Relaxed structures from a DFT study of N on O's site in amorphous In2O3

They can include metastable forms and reference structures, such as a clean host or a free molecule. Learned potentials proposed many of the starting structures, and made any amorphous part.

A periodic cell (In72NO107, charge -1), relaxed in HSE06:
180
Lattice="13.5936 0 0 0 13.5936 0 0 0 13.5936" pbc="T T T"
O 3.668 2.869 0.176
In 10.774 8.941 0.212
O 3.446 11.556 0.198
O 0.122 12.455 0.318
In 11.643 13.006 0.385
In 7.237 10.181 0.59
O 8.36 11.825 0.608
O 12.777 4.72 0.684
O 1.169 6.727 0.651
In 5.688 7.255 0.741
O 4.016 8.529 0.744
O 12.064 1.527 0.944
In 7.974 4.78 0.96
O 9.663 0.337 1.063
O 5.665 0.472 1.059
O 11.864 7.213 1.075
In 4.685 4.383 1.218
O 13.499 9.667 1.433
In 2.375 9.857 1.525
O 2.574 0.249 1.569
In 0.457 0.912 1.578
In 1.155 4.773 1.602
In 10.949 5.387 1.557
O 1.307 2.804 1.846
O 7.008 8.509 1.803
In 4.338 12.487 1.841
In 10.184 2.111 2
O 8.234 2.911 2.034
O 6.236 5.609 2.047
O 9.155 6.259 2.14
In 0.012 7.657 2.23
O 10.29 9.517 2.162
O 5.872 10.957 2.159
O 3.101 5.239 2.261
O 11.385 12.202 2.381
In 6.679 1.614 2.484
In 3.153 2.034 2.474
In 9.237 12.198 2.46
O 5.028 2.843 2.768
O 11.025 3.82 2.908
In 8.878 8.145 2.94
In 12.143 10.272 2.894
O 3.048 11.104 2.977
O 1.848 8.442 3.113
O 0.596 5.881 3.338
O 7.844 0.072 3.356
O 13.547 0.686 3.493
In 5.788 9.176 3.492
O 8.177 10.722 3.66
In 2.817 6.661 3.791
O 4.799 13.204 3.787
O 4.722 7.401 3.851
O 12.673 8.39 3.963
In 6.542 12.086 3.983
O 10.48 1.354 4.075
In 6.34 6.006 4.086
In 11.936 13.213 4.2
O 2.531 2.345 4.426
O 7.304 7.902 4.374
O 13.328 11.055 4.413
In 11.307 3.127 4.805
O 10.054 12.307 4.753
O 9.88 8.517 4.856
In 0.937 9.214 4.902
In 3.535 11.833 4.878
O 5.392 10.533 5.004
In 0.583 5.075 5.234
O 8.125 5.493 5.162
In 8.891 0.437 5.258
In 0.829 1.432 5.289
O 13.275 3.272 5.318
O 5.586 4.515 5.333
O 2.67 5.09 5.354
In 9.296 10.486 5.454
In 3.954 3.271 5.567
O 2.078 13.209 5.601
O 7.489 1.944 5.678
In 11.642 7.842 5.739
O 1.834 7.47 5.893
O 2.122 10.547 6.029
O 7.206 12.632 6.012
N 12.78 0.069 6.053
In 7.39 3.932 6.215
In 8.466 7.338 6.15
In 0.462 11.962 6.201
O 4.551 1.482 6.419
O 12.89 6.178 6.419
O 10.451 3.757 6.536
O 13.051 9.15 6.6
O 7.884 9.487 6.75
In 6.306 0.722 6.963
In 6.22 10.913 6.994
O 4.408 12.113 6.961
O 10.352 6.917 7.109
In 3.142 5.935 7.23
In 3.068 0.293 7.341
O 9.523 0.554 7.287
O 1.526 1.774 7.325
O 10.406 10.458 7.271
O 3.902 4.054 7.59
In 11.516 5.19 7.744
In 0.567 7.696 7.654
In 11.537 13.403 7.652
O 7.434 6.77 7.87
In 3.178 10.506 7.915
O 13.126 11.719 8.121
In 9.76 2.61 8.188
O 7.775 3.601 8.219
O 5.085 9.637 8.198
In 12.095 9.973 8.443
O 11.699 1.764 8.54
O 4.166 6.964 8.635
In 8.886 9.83 8.591
O 1.591 6.181 8.684
O 1.827 9.136 8.706
O 7.53 11.476 8.721
O 2.329 12.306 8.715
In 0.202 2.259 8.781
O 13.148 4.241 8.789
O 6.889 0.777 8.916
In 5.975 7.852 8.921
O 12.552 8.006 8.998
O 3.995 0.961 9.099
O 10.18 4.543 9.235
In 8.635 13.238 9.193
In 3.888 2.98 9.279
In 8.223 5.465 9.31
O 10.697 12.706 9.452
In 2.633 7.682 9.912
In 0.539 12.306 9.925
O 9.284 1.559 10.011
O 7.491 9.03 10
O 10.481 9.653 9.981
O 13.456 0.669 10.147
O 2.003 3.193 10.154
In 7.293 2.329 10.328
In 0.651 5.017 10.369
In 3.629 13.06 10.412
O 6.594 6.484 10.462
In 11.355 1.076 10.58
In 11.343 7.684 10.6
In 6.78 10.914 10.731
O 5.34 3.262 10.777
O 9.521 6.69 10.821
O 4.807 11.454 10.803
O 12.864 11.006 10.924
O 8.067 4.173 11.05
In 10.743 11.414 11.214
O 8.503 12.056 11.185
O 12.171 5.768 11.25
O 1.429 6.734 11.42
O 3.842 8.35 11.399
O 2.013 12.107 11.39
In 10.248 4.557 11.459
O 11.502 2.865 11.623
In 7.927 7.754 11.71
In 6.092 4.991 11.871
O 3.581 0.82 12.06
O 7.105 1.069 12.057
O 10.698 13.401 12.144
In 2.285 2.626 12.222
O 12.275 8.425 12.343
In 4.003 10.175 12.349
O 0.846 4.165 12.355
O 6.166 9.807 12.48
In 13.171 6.492 12.911
In 13.492 10.372 12.879
In 8.568 13.432 12.866
O 0.826 1.378 13.028
In 5.338 1.72 12.996
In 2.798 7.334 12.996
In 12.868 2.936 13.132
O 8.864 8.995 13.063
O 1.813 9.479 13.099
O 4.437 5.893 13.167
O 7.208 6.39 13.152
O 11.354 10.924 13.221
In 2.058 13.122 13.169
O 6.317 3.671 13.547
O 9.847 4.523 13.561
